Relaxed structures from a DFT study of an O vacancy near the interface of amorphous HfO2 on amorphous InGa3Zn2O8

They can include metastable forms and reference structures, such as a clean host or a free molecule. Learned potentials proposed many of the starting structures, and made any amorphous part.

A periodic cell (Ga30Hf40In10O159Zn20, charge +1, net moment 1 μB), relaxed in r2SCAN:
259
Lattice="11 0 0 0 11 0 0 0 25.96" pbc="T T T"
O 0.493 1.611 0.517
Ga 1.826 9.501 0.562
Ga 1.066 4.347 0.701
O 4.524 10.935 0.654
O 0.781 6.164 0.819
In 9.388 2.506 0.911
O 4.316 5.753 0.871
O 3.369 8.463 0.887
O 0.239 8.562 0.897
Zn 4.857 1.866 1.006
O 7.848 9.694 1.331
Zn 7.306 0.617 1.709
Zn 7.088 7.862 1.707
O 7.189 5.86 1.784
In 9.883 9.929 1.789
Ga 4.566 9.716 2.047
O 1.266 10.554 2
Ga 1.49 1.462 2.142
Zn 5.62 4.633 2.096
O 6.173 2.732 2.155
O 3.316 1.896 2.272
Ga 0.228 7.112 2.336
O 9.305 0.917 2.409
O 1.143 3.452 2.389
O 9.302 7.48 2.35
In 3.427 6.818 2.541
O 8.875 3.697 2.587
Ga 8.804 5.53 2.819
O 5.271 8.056 2.827
O 5.907 0.013 2.981
O 1.668 7.888 3.118
O 10.666 5.704 3.429
Zn 3.148 3.381 3.534
O 4.279 5.005 3.523
Zn 7.472 2.823 3.62
O 3.493 10.039 3.555
Ga 1.603 9.745 3.713
Zn 4.201 0.836 3.793
O 10.314 9.697 3.899
O 1.195 0.956 4.046
Ga 0.471 4.2 4.003
In 10.111 0.899 4.467
O 8.243 6.099 4.494
In 9.071 8.049 4.53
Ga 6.834 10.673 4.526
Ga 5.413 7.958 4.714
O 7.11 8.892 4.735
O 8.054 1.055 4.932
O 2.064 4.454 4.881
O 3.467 7.124 4.858
O 10.421 3.054 4.991
O 3.675 2.093 5.133
O 6.595 3.596 5.119
Ga 3.673 5.339 5.354
O 1.628 9.465 5.571
Ga 7.159 5.215 5.65
O 5.768 6.429 5.7
O 5.851 0.351 5.931
In 1.9 1.305 6.048
Zn 5.053 2.936 6.209
Ga 2.784 8.213 6.179
O 4.625 8.776 6.391
O 10.826 0.407 6.524
O 9.808 7.964 6.457
Zn 0.026 9.414 6.708
Ga 7.493 1.22 6.774
Ga 10.479 3.476 6.789
O 4.173 4.577 6.949
Ga 4.798 10.469 7.144
O 10.539 5.227 7.273
O 7.905 5.274 7.345
O 3.074 0.101 7.388
O 1.06 2.698 7.358
Zn 5.695 7.297 7.432
O 9.099 2.401 7.53
O 6.318 2.387 7.59
Ga 9.139 6.691 7.625
O 2.078 7.503 7.708
O 8.349 10.834 7.744
Ga 9.954 0.72 8.2
O 7.448 7.746 8.165
Zn 0.953 5.947 8.264
O 5.844 10.511 8.619
In 7.707 3.664 8.713
O 0.433 9.892 8.654
Ga 7.486 9.496 8.838
Ga 4.23 4.702 8.873
O 4.586 6.708 8.907
Ga 2.238 10.409 8.911
Zn 1.787 2.71 9.059
Zn 5.491 1.584 9.21
O 3.79 2.89 9.176
O 10.239 6.963 9.21
Ga 2.891 7.452 9.458
O 3.518 9.245 9.545
O 2.393 5.517 9.594
O 6.025 4.652 9.681
O 1.976 0.824 10.003
O 9.943 1.076 10.037
Ga 10.747 8.754 10.008
O 7.212 2.084 10.081
O 8.966 9.405 10.105
In 6.339 6.688 10.218
O 8.89 4.202 10.461
O 6.443 8.873 10.46
O 1.386 7.907 10.596
Ga 9.587 5.914 10.671
Ga 4.896 9.936 10.698
O 4.884 0.754 10.823
O 1.145 3.195 10.79
Ga 8.334 0.96 11.008
Zn 0.508 0.485 11.164
In 3.347 2.038 11.233
O 8.184 6.919 11.153
Ga 1.858 4.866 11.418
Zn 7.233 3.501 11.567
O 3.557 4.078 11.677
O 10.992 5.376 11.698
Ga 7.973 8.849 11.665
O 0.076 9.633 11.841
O 5.088 6.725 11.886
In 10.284 3.166 12.018
O 7.708 10.709 12.199
O 4.526 9.405 12.397
O 8.36 2.123 12.503
Ga 4.759 5.096 12.529
Ga 1.145 8.075 12.49
O 10.996 1.311 12.85
O 2.108 6.353 12.817
O 2.827 0.973 12.94
O 6.239 4.134 13
Zn 5.708 8.101 13.196
O 1.292 3.763 13.362
O 10.601 7.45 13.421
O 7.607 8.276 13.353
Zn 10.337 10.415 13.455
Zn 3.447 10.239 13.639
O 9.704 4.214 13.801
Hf 0.235 5.55 13.877
O 2.121 8.641 14.044
Hf 7.409 0.82 14.075
Hf 1.588 1.989 14.103
O 4.272 5.248 14.365
Zn 8.936 7.515 14.514
O 5.729 2.016 14.697
Hf 3.173 6.935 14.692
O 8.881 10.664 14.736
O 4.915 7.945 14.956
Hf 5.678 3.999 15.051
O 0.442 10.688 15.061
O 8.491 2.131 15.332
O 6.101 10.608 15.261
O 1.647 5.698 15.369
O 3.076 2.494 15.493
O 3.252 10.607 15.532
O 7.272 5.048 15.614
O 10.048 5.956 15.62
O 0.477 2.068 15.802
Hf 9.091 4.101 15.788
Hf 9.925 0.807 16.113
Hf 4.59 0.976 16.101
O 7.937 7.883 16.123
Hf 1.547 9.44 16.146
Hf 6.15 8.847 16.4
O 2.716 7.683 16.586
O 10.981 8.085 16.716
O 5.374 3.896 17.038
O 10.935 4.071 17.012
Hf 0.656 6.179 17.08
Hf 1.829 2.949 17.16
O 5.472 7.149 17.537
O 10.047 10.352 17.527
O 5.929 1.166 17.613
O 8.425 4.219 17.714
Hf 9.107 8.453 17.721
Hf 6.83 5.581 17.797
O 3.461 1.806 17.885
O 9.5 1.793 17.902
O 7.45 9.648 17.906
O 4.907 9.682 17.897
O 2.043 10.118 17.899
O 2.158 4.771 18.029
Hf 3.693 8.028 18.409
O 1.008 1.82 18.634
O 8.23 6.788 18.652
Hf 5.26 2.798 18.797
Hf 10.05 3.595 18.884
O 10.74 5.679 18.91
O 1.64 7.431 18.93
Hf 6.356 10.877 19.19
Hf 10.005 0.383 19.278
Hf 2.6 0.475 19.325
O 6.04 4.728 19.418
O 10.104 8.346 19.516
O 3.836 6.448 19.691
O 6.889 2.044 19.801
Hf 1.753 5.549 19.917
O 4.578 0.884 19.991
O 3.223 9.378 20.037
O 8.306 10.723 20.128
O 8.824 4.474 20.238
O 0.693 10.725 20.209
O 4.121 3.392 20.393
Hf 9.434 6.434 20.446
Hf 0.947 8.691 20.422
O 9.795 2.039 20.517
O 0.664 3.877 20.459
O 6.064 9.626 20.881
Hf 4.734 5.259 21.142
O 2.29 1.552 21.181
O 0.405 6.736 21.239
Hf 7.645 3.182 21.283
O 7.931 7.531 21.281
Hf 0.493 2.249 21.612
O 2.663 5.506 21.722
Hf 7.975 9.486 21.749
Hf 4.291 8.944 21.83
Hf 4.197 1.925 21.926
O 10.152 9.19 21.905
O 6.593 4.794 21.99
O 5.241 7.074 22.1
O 2.252 8.392 22.052
O 6.207 2.058 22.463
O 9.037 5.611 22.485
O 4.204 10.854 22.474
O 4.222 3.89 22.863
O 8.669 2.783 22.991
Hf 7.214 6.527 22.963
Hf 1.681 6.7 23.024
O 0.411 0.729 23.238
O 0.441 3.211 23.39
O 8.558 10.695 23.36
O 7.167 8.54 23.489
Hf 10.521 9.988 23.607
O 3.292 1.675 23.954
Hf 9.693 4.365 23.975
O 4.13 8.844 24.041
O 0.22 5.806 24.099
O 0.67 8.305 24.151
Hf 7.099 2.042 24.319
O 3.139 6.191 24.37
O 6.109 0.173 24.531
Hf 4.079 10.813 24.521
O 5.82 5.818 24.623
Hf 1.417 1.818 24.687
Hf 4.12 4.319 24.729
O 8.698 6.316 24.893
Hf 7.502 9.774 25.101
O 8.06 3.661 25.239
O 9.459 9.113 25.179
O 2.051 10.718 25.174
O 5.444 2.873 25.332
Hf 10.482 7.226 25.356
Hf 4.551 7.347 25.36
O 2.37 3.586 25.59
O 8.121 1.018 25.875
O 10.451 3.985 25.893
Zn 7.301 5.312 25.887
O 6.187 8.354 25.956

A periodic cell (Ga30Hf40In10O159Zn20, charge +2), relaxed in r2SCAN:
259
Lattice="11 0 0 0 11 0 0 0 25.96" pbc="T T T"
O 5.966 8.613 0.237
O 0.526 1.383 0.6
Ga 1.832 9.527 0.581
O 4.431 10.937 0.646
Ga 1.095 4.337 0.705
O 4.302 5.688 0.806
O 0.579 6.077 0.79
In 9.472 2.428 0.923
O 3.311 8.396 0.858
O 0.25 8.541 0.92
Zn 4.874 1.831 0.987
O 7.975 9.67 1.262
Zn 7.456 7.708 1.373
Zn 7.381 0.59 1.698
O 7.203 5.744 1.836
Ga 4.838 9.531 1.847
In 9.939 9.897 1.916
Zn 5.66 4.571 2.109
Ga 1.508 1.395 2.19
O 6.18 2.652 2.17
O 1.32 10.436 2.158
O 3.326 1.847 2.263
O 1.134 3.429 2.346
Ga 0.187 7.035 2.344
O 9.31 0.898 2.426
In 3.493 6.723 2.498
O 9.329 7.516 2.526
O 8.929 3.634 2.566
O 5.265 7.885 2.828
Ga 8.796 5.461 2.874
O 6.006 10.914 2.899
O 1.711 7.706 3.071
O 10.661 5.621 3.425
Zn 3.157 3.301 3.529
O 4.261 4.936 3.505
O 3.71 9.892 3.479
Zn 7.514 2.775 3.612
Zn 4.256 0.736 3.683
Ga 1.919 9.488 3.66
Ga 0.455 4.104 3.984
O 10.072 9.751 4.042
O 1.148 1.148 4.051
In 10.104 0.887 4.498
Ga 6.845 10.626 4.505
O 8.272 6.025 4.557
In 8.972 8.022 4.595
Ga 5.363 7.911 4.68
O 7.035 8.855 4.805
O 8.033 1.037 4.92
O 2.052 4.323 4.878
O 3.413 7.044 4.893
O 10.325 3.064 5
O 3.728 1.987 5.071
O 6.59 3.563 5.08
Ga 3.634 5.266 5.34
O 1.648 9.377 5.481
Ga 7.123 5.174 5.659
O 5.744 6.392 5.688
O 5.843 0.313 5.896
In 1.924 1.344 6.01
Zn 5.064 2.872 6.155
Ga 2.769 8.136 6.221
O 4.586 8.733 6.387
O 10.865 0.395 6.521
O 9.805 7.93 6.477
Zn 0.01 9.408 6.605
Ga 7.478 1.177 6.758
Ga 10.455 3.454 6.792
O 4.166 4.502 6.92
Ga 4.775 10.438 7.1
O 3.042 0.063 7.333
O 1.065 2.708 7.325
O 10.508 5.19 7.321
O 7.875 5.245 7.353
Zn 5.682 7.275 7.403
O 9.092 2.353 7.523
O 6.31 2.353 7.563
Ga 9.124 6.654 7.629
O 2.022 7.482 7.733
O 8.349 10.784 7.698
Ga 9.953 0.661 8.181
O 7.424 7.716 8.156
Zn 0.913 5.917 8.316
O 0.398 9.872 8.612
O 5.827 10.499 8.573
In 7.7 3.625 8.693
Ga 4.223 4.67 8.846
Ga 7.464 9.474 8.81
O 4.559 6.67 8.868
Ga 2.206 10.382 8.865
Zn 1.765 2.696 9.037
Zn 5.467 1.561 9.184
O 3.772 2.868 9.164
O 10.213 6.948 9.217
Ga 2.873 7.423 9.465
O 3.496 9.222 9.497
O 2.376 5.497 9.607
O 6.011 4.623 9.667
O 1.955 0.8 9.956
O 9.918 1.046 10.007
Ga 10.724 8.744 9.983
O 7.189 2.057 10.057
O 8.94 9.387 10.081
In 6.314 6.671 10.185
O 8.867 4.189 10.441
O 6.413 8.866 10.43
O 1.362 7.905 10.584
Ga 9.553 5.905 10.67
Ga 4.859 9.917 10.663
O 4.857 0.733 10.798
O 1.117 3.169 10.761
Ga 8.321 0.953 10.995
Zn 0.491 0.479 11.126
O 8.145 6.906 11.14
In 3.315 2.011 11.215
Ga 1.832 4.821 11.427
Zn 7.186 3.495 11.515
Ga 7.941 8.846 11.638
O 3.535 4.043 11.684
O 10.959 5.354 11.687
O 5.031 6.72 11.832
O 0.052 9.631 11.83
In 10.238 3.179 12.01
O 7.7 10.703 12.185
O 4.468 9.379 12.353
O 8.313 2.132 12.484
Ga 4.727 5.096 12.502
Ga 1.112 8.072 12.473
O 10.932 1.315 12.788
O 2.084 6.348 12.809
O 2.763 0.95 12.911
O 6.251 4.19 12.958
Zn 5.661 8.087 13.152
O 1.25 3.745 13.314
O 7.556 8.272 13.32
O 10.563 7.428 13.387
Zn 10.325 10.445 13.435
Zn 3.432 10.241 13.608
O 9.672 4.215 13.826
Hf 0.211 5.537 13.863
O 2.075 8.647 14.036
Hf 7.382 0.836 14.054
Hf 1.506 1.954 14.08
O 4.282 5.257 14.353
Zn 8.89 7.488 14.454
O 5.679 2.048 14.649
Hf 3.146 6.93 14.67
O 8.89 10.709 14.718
O 4.875 7.968 14.923
Hf 5.736 4.034 14.995
O 0.506 10.855 15.021
O 6.08 10.642 15.224
O 8.405 2.168 15.333
O 1.634 5.668 15.348
O 2.967 2.437 15.48
O 3.288 10.585 15.511
O 7.31 5.082 15.614
O 10.047 5.968 15.622
O 0.322 2.254 15.723
Hf 9.122 4.101 15.832
O 7.895 7.936 16.049
Hf 9.893 0.892 16.087
Hf 4.559 1.022 16.07
Hf 1.536 9.493 16.09
Hf 6.108 8.89 16.357
O 2.656 7.683 16.559
O 10.965 8.15 16.616
O 5.376 3.933 16.982
Hf 0.665 6.245 17.037
Hf 1.772 2.998 17.133
O 10.908 4.12 17.084
O 5.424 7.193 17.498
O 10.077 10.423 17.47
O 5.913 1.206 17.582
Hf 9.093 8.557 17.586
Hf 6.764 5.624 17.731
O 8.397 4.3 17.779
O 7.45 9.738 17.818
O 3.457 1.876 17.864
O 9.464 1.858 17.888
O 4.903 9.712 17.903
O 2.08 10.098 17.863
O 2.145 4.824 17.996
Hf 3.637 8.082 18.375
O 1.002 1.781 18.546
O 8.191 6.9 18.556
Hf 5.245 2.837 18.759
Hf 9.994 3.662 18.926
O 10.715 5.755 18.856
O 1.585 7.5 18.907
Hf 9.974 0.422 19.246
Hf 6.332 10.904 19.16
Hf 2.617 0.501 19.27
O 5.984 4.791 19.356
O 10.078 8.467 19.41
O 3.762 6.477 19.636
O 6.888 2.13 19.779
Hf 1.696 5.606 19.877
O 4.596 0.911 19.959
O 3.183 9.435 20.027
O 8.273 10.754 20.11
Hf 9.396 6.628 20.218
O 0.678 10.793 20.184
O 0.68 3.873 20.338
O 4.115 3.404 20.383
O 8.9 4.628 20.448
Hf 0.924 8.76 20.413
O 9.786 2.085 20.478
O 6.053 9.629 20.864
O 2.326 1.549 21.124
Hf 4.639 5.279 21.08
O 0.304 6.789 21.208
Hf 7.589 3.246 21.283
O 7.993 7.53 21.358
Hf 0.539 2.244 21.523
O 2.582 5.525 21.687
Hf 4.24 9.016 21.808
O 10.137 9.278 21.835
Hf 7.963 9.535 21.754
Hf 4.184 1.976 21.945
O 6.511 4.857 21.896
O 5.095 7.117 22.041
O 2.22 8.391 22.011
O 6.196 2.123 22.477
O 4.207 10.916 22.475
O 4.19 3.941 22.877
Hf 6.968 6.608 22.916
O 8.651 2.779 22.963
Hf 1.598 6.712 23.013
O 0.568 3.297 23.21
O 0.373 0.839 23.251
O 8.637 5.664 23.335
O 8.525 10.737 23.322
O 7.085 8.589 23.545
Hf 10.565 10.045 23.56
Hf 9.787 4.197 23.948
O 3.227 1.701 23.967
O 4.111 8.883 24.017
O 0.11 5.834 24.116
O 0.65 8.343 24.058
Hf 7.094 2.074 24.342
O 3.095 6.24 24.361
Hf 4.041 10.857 24.53
O 6.097 0.238 24.562
Hf 1.348 1.9 24.731
O 5.844 5.93 24.654
Hf 4.116 4.377 24.762
O 9.547 9.299 25.132
Hf 7.545 9.849 25.103
O 2.008 10.692 25.145
O 5.484 2.946 25.34
O 8.223 3.641 25.337
Hf 4.503 7.413 25.348
Hf 10.434 7.33 25.365
O 2.43 3.596 25.629
O 10.759 3.538 25.651
Zn 7.42 5.319 25.829
O 8.571 6.892 25.799
O 8.134 1.013 25.854

A periodic cell (Ga30Hf40In10O159Zn20), relaxed in r2SCAN:
259
Lattice="11 0 0 0 11 0 0 0 25.96" pbc="T T T"
O 5.84 8.681 0.098
O 0.537 1.114 0.517
Ga 1.728 9.396 0.495
O 4.433 5.617 0.6
O 10.548 5.814 0.668
O 4.458 10.905 0.716
Ga 1.062 4.43 0.786
O 0.217 8.324 0.788
O 3.231 8.251 0.785
Zn 4.765 1.827 1.013
In 9.628 2.367 1.034
O 7.914 9.659 1.312
Zn 7.353 7.74 1.615
Ga 4.702 9.266 1.638
Zn 7.493 0.476 1.734
O 7.386 5.704 1.756
In 2.808 6.04 2.006
In 9.961 9.728 2.023
Zn 5.653 4.93 2.052
Ga 1.362 1.262 2.202
O 0.573 3.138 2.216
Ga 10.942 6.874 2.201
O 1.311 10.219 2.186
O 3.139 1.737 2.267
O 5.434 3.035 2.344
O 9.448 0.735 2.434
O 8.528 3.272 2.632
O 9.312 7.729 2.598
O 5.541 7.868 2.614
Ga 8.698 5.066 2.941
O 1.495 7.471 3.039
O 6.174 0.536 3.147
O 10.497 5.436 3.337
O 4.224 5.201 3.421
O 3.85 9.669 3.43
Zn 6.928 2.58 3.532
Zn 3.612 3.245 3.454
Zn 4.158 0.6 3.579
Ga 2.03 9.153 3.573
Ga 0.484 3.982 3.894
O 1.047 1.105 4.056
O 9.878 9.775 4.292
Ga 5.18 7.909 4.437
In 10.011 0.975 4.5
O 8.15 5.936 4.484
O 2.14 4.258 4.605
In 8.747 7.964 4.602
Ga 6.827 10.699 4.648
O 6.85 8.899 4.784
O 3.338 7.201 4.908
O 3.737 1.869 5.047
O 10.314 3.103 5.023
O 8.04 1.055 5.104
O 6.393 3.566 5.093
Ga 3.578 5.38 5.211
O 1.664 9.414 5.376
Ga 6.978 5.169 5.633
O 5.673 6.476 5.604
In 1.885 1.305 5.953
O 5.864 0.335 6.084
Zn 10.819 9.476 6.106
Zn 4.947 2.852 6.221
Ga 2.735 8.239 6.299
O 9.713 7.898 6.437
O 4.509 8.81 6.508
O 10.856 0.41 6.552
Ga 10.442 3.437 6.813
O 4.053 4.57 6.836
Ga 7.493 1.225 6.885
Ga 4.731 10.481 7.214
O 1.105 2.753 7.267
O 7.808 5.272 7.306
Zn 5.645 7.377 7.309
O 2.985 0.104 7.37
O 10.457 5.169 7.397
O 6.283 2.425 7.618
O 9.097 2.361 7.605
Ga 9.086 6.645 7.617
O 1.943 7.554 7.775
O 8.322 10.801 7.828
Ga 10.007 0.546 8.247
O 7.363 7.731 8.199
Zn 0.869 5.971 8.325
In 7.704 3.678 8.7
O 0.317 9.979 8.714
O 5.769 10.528 8.719
Ga 4.207 4.742 8.762
O 4.532 6.726 8.823
Ga 7.434 9.486 8.874
Ga 2.133 10.424 8.877
Zn 1.754 2.728 8.997
O 3.754 2.948 9.141
Zn 5.449 1.665 9.242
O 10.165 6.977 9.225
Ga 2.854 7.472 9.46
O 3.431 9.278 9.536
O 5.99 4.677 9.624
O 2.357 5.553 9.602
O 1.94 0.858 9.971
Ga 10.7 8.757 9.993
O 9.91 1.08 10.063
O 7.188 2.114 10.101
In 6.299 6.715 10.132
O 8.927 9.39 10.145
O 8.867 4.221 10.462
O 6.403 8.885 10.484
O 1.322 7.914 10.598
Ga 4.858 10 10.625
O 1.133 3.223 10.746
Ga 9.537 5.941 10.693
O 4.837 0.822 10.847
Ga 8.312 0.984 11.017
Zn 0.484 0.486 11.143
In 3.269 2.076 11.212
O 8.111 6.91 11.177
Ga 1.841 4.886 11.395
Zn 7.222 3.528 11.545
O 3.529 4.089 11.703
O 10.959 5.38 11.695
Ga 7.928 8.858 11.677
O 5.033 6.742 11.815
O 0.065 9.659 11.877
In 10.264 3.199 12.004
O 7.682 10.737 12.213
O 4.462 9.426 12.32
O 8.337 2.156 12.517
Ga 4.751 5.121 12.496
Ga 1.113 8.103 12.485
O 10.956 1.348 12.815
O 2.092 6.38 12.808
O 2.771 0.988 12.919
O 6.271 4.222 12.971
Zn 5.641 8.126 13.113
O 1.268 3.767 13.324
O 10.569 7.441 13.401
O 7.539 8.303 13.359
Zn 10.355 10.477 13.465
Zn 3.448 10.282 13.592
O 9.699 4.231 13.841
Hf 0.237 5.551 13.871
O 2.096 8.669 14.04
Hf 7.413 0.86 14.069
Hf 1.53 1.985 14.095
O 4.317 5.283 14.358
Zn 8.908 7.509 14.446
O 5.717 2.077 14.67
Hf 3.175 6.954 14.662
O 8.918 10.725 14.74
O 4.902 7.992 14.909
Hf 5.771 4.064 15.011
O 0.538 10.873 15.045
O 6.11 10.661 15.222
O 1.677 5.685 15.342
O 8.447 2.184 15.361
O 3.005 2.455 15.496
O 3.324 10.608 15.5
O 7.36 5.087 15.629
O 10.104 5.971 15.645
O 0.355 2.27 15.743
Hf 9.178 4.11 15.855
Hf 9.931 0.908 16.108
Hf 4.601 1.034 16.083
O 7.947 7.933 16.052
Hf 1.587 9.514 16.099
Hf 6.155 8.896 16.338
O 2.707 7.694 16.559
O 0.02 8.165 16.617
O 5.429 3.954 17.002
Hf 0.734 6.262 17.043
O 10.973 4.126 17.103
Hf 1.827 3.008 17.154
O 5.483 7.196 17.486
O 10.125 10.44 17.486
O 5.972 1.217 17.576
Hf 9.147 8.574 17.581
Hf 6.819 5.63 17.747
O 8.462 4.321 17.802
O 7.5 9.749 17.788
O 3.519 1.888 17.879
O 9.523 1.875 17.912
O 4.95 9.714 17.869
O 2.131 10.128 17.861
O 2.222 4.839 17.986
Hf 3.703 8.077 18.382
O 1.06 1.785 18.56
O 8.239 6.923 18.559
Hf 5.321 2.837 18.779
O 10.789 5.759 18.846
O 1.658 7.507 18.905
Hf 10.07 3.671 18.953
Hf 6.405 10.906 19.155
Hf 10.056 0.438 19.265
Hf 2.696 0.505 19.289
O 6.057 4.8 19.379
O 10.148 8.475 19.389
O 3.844 6.474 19.647
O 6.967 2.126 19.781
Hf 1.782 5.618 19.884
O 4.679 0.899 19.952
O 3.255 9.44 20.013
O 8.341 10.765 20.084
Hf 9.481 6.635 20.186
O 0.765 10.807 20.187
O 0.767 3.875 20.314
O 4.217 3.385 20.407
Hf 0.99 8.773 20.426
O 9.853 2.097 20.509
O 8.992 4.641 20.489
O 6.132 9.595 20.803
O 2.429 1.55 21.137
Hf 4.729 5.26 21.122
O 0.375 6.788 21.189
Hf 7.688 3.205 21.317
O 8.152 7.502 21.409
Hf 0.637 2.25 21.542
O 2.665 5.527 21.681
Hf 8.043 9.538 21.742
Hf 4.323 9.002 21.803
O 10.211 9.323 21.795
O 6.669 4.863 21.93
Hf 4.287 1.956 21.997
O 5.2 7.101 22.024
O 2.277 8.406 21.998
O 6.312 2.104 22.502
O 4.347 10.893 22.482
O 4.291 3.922 22.876
Hf 7.063 6.615 22.937
O 8.746 2.841 23.006
Hf 1.647 6.713 23.024
O 0.465 0.84 23.223
O 0.664 3.298 23.192
O 8.586 10.724 23.293
O 7.069 8.626 23.434
Hf 10.618 10.074 23.557
O 8.788 5.896 23.771
O 4.117 8.831 23.933
O 3.338 1.634 23.997
Hf 9.912 4.176 24.044
O 0.556 8.273 23.991
O 0.235 5.772 24.094
O 3.121 6.171 24.326
Hf 7.182 2.068 24.439
O 6.193 0.196 24.631
O 5.928 5.945 24.564
Hf 4.144 10.782 24.555
Hf 1.408 1.849 24.78
Hf 4.131 4.28 24.808
Hf 7.585 9.686 25.139
O 2.086 10.567 25.093
Hf 10.153 7.271 25.183
O 9.623 9.425 25.164
Hf 4.548 7.335 25.256
O 5.545 2.889 25.363
O 8.307 3.698 25.382
O 10.905 3.339 25.596
O 2.461 3.511 25.638
Zn 7.574 5.482 25.742
O 8.201 7.431 25.732
O 8.187 1.08 25.953
